Relaxed crystal structures

Sm3CuO (Cmcm), relaxed in r2SCAN:
{"group": "Cmcm", "cell": {"a": 3.685, "b": 12.257, "c": 9.583}, "sites": [["Sm", "4c", 0, 0.0669, 0.25], ["Sm", "8f", 0, 0.3714, 0.0643], ["Cu", "4c", 0, 0.7506, 0.25], ["O", "4a", 0, 0, 0]]}

Zr3RuO (Pnma), no spin, relaxed in r2SCAN:
{"group": "Pnma", "cell": {"a": 8.95, "b": 3.293, "c": 11.387}, "sites": [["Zr", "4c", 0.2621, 0.25, 0.3081], ["Zr", "4c", 0.0473, 0.25, 0.619], ["Zr", "4c", 0.4298, 0.25, 0.6084], ["Ru", "4c", 0.2674, 0.25, 0.9965], ["O", "4c", 0.0125, 0.25, 0.248]]}

Zr3RuO (Pnma), relaxed in r2SCAN:
{"group": "Pnma", "cell": {"a": 8.95, "b": 3.293, "c": 11.387}, "sites": [["Zr", "4c", 0.2619, 0.25, 0.308], ["Zr", "4c", 0.0474, 0.25, 0.6189], ["Zr", "4c", 0.4299, 0.25, 0.6085], ["Ru", "4c", 0.2671, 0.25, 0.9965], ["O", "4c", 0.0123, 0.25, 0.2481]]}
